Relaxed structures from a DFT study of these cases:
- a parallel bilayer of MoSe2 in AbA BcB stacking; under a vertical pressure of 1 GPa, sites lettered from the bottom, anions in capitals
- a parallel bilayer of MoSe2 midway between AbA BcB and AbA CaC stacking; under a vertical pressure of 1 GPa, sites lettered from the bottom, anions in capitals
- a parallel bilayer of MoSe2 in AbA AbA stacking; under a vertical pressure of 1 GPa, sites lettered from the bottom, anions in capitals
- a parallel bilayer of MoSe2 sliding from AbA BcB to AbA CaC stacking; under a vertical pressure of 1 GPa, sites lettered from the bottom, anions in capitals
- a parallel bilayer of MoSe2 with its upper layer shifted 1/6 of the cell's long diagonal from AbA AbA stacking; under a vertical pressure of 1 GPa, sites lettered from the bottom, anions in capitals
- a parallel bilayer of MoSe2 with its upper layer shifted 5/12 of the cell's long diagonal from AbA AbA stacking; under a vertical pressure of 1 GPa, sites lettered from the bottom, anions in capitals

They can include metastable forms, forms that only their symmetry keeps from distorting, and reference structures, such as a clean host or a free molecule. Many lattices were held, and may come from another functional.

A free-standing sheet (2 Mo and 4 Se atoms), relaxed in r2SCAN+rVV10 under a vertical pressure of 1 GPa:
6
Lattice="2.8598 -1.6511 0 2.8598 1.6511 0 0 0 24" pbc="T T F"
Se 0 0 6.827
Mo 1.907 0 8.484
Se 0 0 10.143
Se 0 0 13.857
Mo 1.907 0 15.516
Se 0 0 17.173

A free-standing sheet (2 Mo and 4 Se atoms), relaxed in r2SCAN+rVV10 with the layers' lateral shift held under a vertical pressure of 1 GPa:
6
Lattice="2.8598 -1.6511 0 2.8598 1.6511 0 0 0 24" pbc="T T F"
Se 0.004 0 6.954
Mo 1.907 0 8.611
Se 5.715 0 10.269
Se 0.958 0 13.731
Mo 2.859 0 15.389
Se 0.949 0 17.046

A free-standing sheet (2 Mo and 4 Se atoms), relaxed in r2SCAN+rVV10 under a vertical pressure of 1 GPa:
6
Lattice="2.8598 -1.6511 0 2.8598 1.6511 0 0 0 24" pbc="T T F"
Se 0 0 7.121
Mo 1.907 0 8.778
Se 0 0 10.437
Se 1.907 0 13.564
Mo 3.813 0 15.222
Se 1.907 0 16.879

A free-standing sheet (2 Mo and 4 Se atoms), relaxed in r2SCAN+rVV10 with the layers' lateral shift held under a vertical pressure of 1 GPa:
6
Lattice="2.8598 -1.6511 0 2.8598 1.6511 0 0 0 24" pbc="T T F"
Se 5.718 0 7.091
Mo 1.906 0 8.748
Se 0.002 0 10.407
Se 2.381 0 13.593
Mo 4.29 0 15.251
Se 2.385 0 16.909

A free-standing sheet (2 Mo and 4 Se atoms), relaxed in r2SCAN+rVV10 with the layers' lateral shift held under a vertical pressure of 1 GPa:
6
Lattice="2.8598 -1.6511 0 2.8598 1.6511 0 0 0 24" pbc="T T F"
Se 0 0 7.067
Mo 1.907 0 8.724
Se 0 0 10.383
Se 2.86 0 13.617
Mo 4.767 0 15.276
Se 2.859 0 16.933

A free-standing sheet (2 Mo and 4 Se atoms), relaxed in rev-vdW-DF2 under a vertical pressure of 1 GPa:
6
Lattice="2.8525 -1.6469 0 2.8525 1.6469 0 0 0 24" pbc="T T F"
Se 0 0 6.826
Mo 1.902 0 8.5
Se 0 0 10.177
Se 0 0 13.823
Mo 1.902 0 15.5
Se 0 0 17.174

A free-standing sheet (2 Mo and 4 Se atoms), relaxed in rev-vdW-DF2 with the layers' lateral shift held under a vertical pressure of 1 GPa:
6
Lattice="2.8525 -1.6469 0 2.8525 1.6469 0 0 0 24" pbc="T T F"
Se 0.004 0 6.949
Mo 1.902 0 8.624
Se 5.7 0 10.301
Se 0.956 0 13.699
Mo 2.852 0 15.376
Se 0.947 0 17.051

A free-standing sheet (2 Mo and 4 Se atoms), relaxed in rev-vdW-DF2 under a vertical pressure of 1 GPa:
6
Lattice="2.8525 -1.6469 0 2.8525 1.6469 0 0 0 24" pbc="T T F"
Se 0 0 7.13
Mo 1.902 0 8.804
Se 0 0 10.482
Se 1.902 0 13.519
Mo 3.803 0 15.195
Se 1.902 0 16.87

A free-standing sheet (2 Mo and 4 Se atoms), relaxed in rev-vdW-DF2 with the layers' lateral shift held under a vertical pressure of 1 GPa:
6
Lattice="2.8525 -1.6469 0 2.8525 1.6469 0 0 0 24" pbc="T T F"
Se 5.703 0 7.099
Mo 1.902 0 8.773
Se 0.002 0 10.45
Se 2.375 0 13.55
Mo 4.279 0 15.227
Se 2.379 0 16.902

A free-standing sheet (2 Mo and 4 Se atoms), relaxed in rev-vdW-DF2 with the layers' lateral shift held under a vertical pressure of 1 GPa:
6
Lattice="2.8525 -1.6469 0 2.8525 1.6469 0 0 0 24" pbc="T T F"
Se 5.705 0 7.072
Mo 1.902 0 8.747
Se 0 0 10.424
Se 2.853 0 13.576
Mo 4.754 0 15.253
Se 2.852 0 16.928

A free-standing sheet (2 Mo and 4 Se atoms), relaxed in optB86b-vdW under a vertical pressure of 1 GPa:
6
Lattice="2.8502 -1.6456 0 2.8502 1.6456 0 0 0 24" pbc="T T F"
Se 0 0 6.822
Mo 1.9 0 8.497
Se 0 0 10.175
Se 0 0 13.825
Mo 1.9 0 15.503
Se 0 0 17.178

A free-standing sheet (2 Mo and 4 Se atoms), relaxed in optB86b-vdW with the layers' lateral shift held under a vertical pressure of 1 GPa:
6
Lattice="2.8502 -1.6456 0 2.8502 1.6456 0 0 0 24" pbc="T T F"
Se 0.004 0 6.945
Mo 1.901 0 8.62
Se 5.695 0 10.297
Se 0.955 0 13.703
Mo 2.85 0 15.38
Se 0.946 0 17.056

A free-standing sheet (2 Mo and 4 Se atoms), relaxed in optB86b-vdW under a vertical pressure of 1 GPa:
6
Lattice="2.8502 -1.6456 0 2.8502 1.6456 0 0 0 24" pbc="T T F"
Se 0 0 7.124
Mo 1.9 0 8.798
Se 0 0 10.477
Se 1.9 0 13.524
Mo 3.8 0 15.201
Se 1.9 0 16.876

A free-standing sheet (2 Mo and 4 Se atoms), relaxed in optB86b-vdW with the layers' lateral shift held under a vertical pressure of 1 GPa:
6
Lattice="2.8502 -1.6456 0 2.8502 1.6456 0 0 0 24" pbc="T T F"
Se 5.698 0 7.092
Mo 1.9 0 8.767
Se 0.002 0 10.445
Se 2.373 0 13.555
Mo 4.276 0 15.232
Se 2.377 0 16.908

A free-standing sheet (2 Mo and 4 Se atoms), relaxed in optB86b-vdW with the layers' lateral shift held under a vertical pressure of 1 GPa:
6
Lattice="2.8502 -1.6456 0 2.8502 1.6456 0 0 0 24" pbc="T T F"
Se 5.7 0 7.067
Mo 1.9 0 8.742
Se 0 0 10.419
Se 2.851 0 13.581
Mo 4.75 0 15.258
Se 2.85 0 16.933

A free-standing sheet (2 Mo and 4 Se atoms), relaxed in LDA under a vertical pressure of 1 GPa:
6
Lattice="2.8095 -1.6221 0 2.8095 1.6221 0 0 0 24" pbc="T T F"
Se 0 0 6.868
Mo 1.873 0 8.526
Se 0 0 10.187
Se 0 0 13.813
Mo 1.873 0 15.474
Se 0 0 17.132

A free-standing sheet (2 Mo and 4 Se atoms), relaxed in LDA with the layers' lateral shift held under a vertical pressure of 1 GPa:
6
Lattice="2.8095 -1.6221 0 2.8095 1.6221 0 0 0 24" pbc="T T F"
Se 0.004 0 7.004
Mo 1.873 0 8.663
Se 5.615 0 10.324
Se 0.941 0 13.676
Mo 2.809 0 15.337
Se 0.933 0 16.996

A free-standing sheet (2 Mo and 4 Se atoms), relaxed in LDA under a vertical pressure of 1 GPa:
6
Lattice="2.8095 -1.6221 0 2.8095 1.6221 0 0 0 24" pbc="T T F"
Se 0 0 7.216
Mo 1.873 0 8.873
Se 0 0 10.536
Se 1.873 0 13.465
Mo 3.746 0 15.126
Se 1.873 0 16.785

A free-standing sheet (2 Mo and 4 Se atoms), relaxed in LDA with the layers' lateral shift held under a vertical pressure of 1 GPa:
6
Lattice="2.8095 -1.6221 0 2.8095 1.6221 0 0 0 24" pbc="T T F"
Se 5.616 0 7.179
Mo 1.873 0 8.836
Se 0.003 0 10.499
Se 2.34 0 13.502
Mo 4.215 0 15.163
Se 2.343 0 16.822

A free-standing sheet (2 Mo and 4 Se atoms), relaxed in LDA with the layers' lateral shift held under a vertical pressure of 1 GPa:
6
Lattice="2.8095 -1.6221 0 2.8095 1.6221 0 0 0 24" pbc="T T F"
Se 5.618 0 7.149
Mo 1.873 0 8.807
Se 0.001 0 10.469
Se 2.81 0 13.531
Mo 4.683 0 15.193
Se 2.809 0 16.851

A free-standing sheet (2 Mo and 4 Se atoms), relaxed in r2SCAN+rVV10 with the layers' lateral shift held under a vertical pressure of 1 GPa:
6
Lattice="2.8598 -1.6511 0 2.8598 1.6511 0 0 0 24" pbc="T T F"
Se 2.86 1.647 7.02
Mo 1.907 -0.001 8.677
Se 2.86 -1.646 10.336
Se 2.86 0.408 13.664
Mo 4.766 0.413 15.323
Se 2.86 0.417 16.98
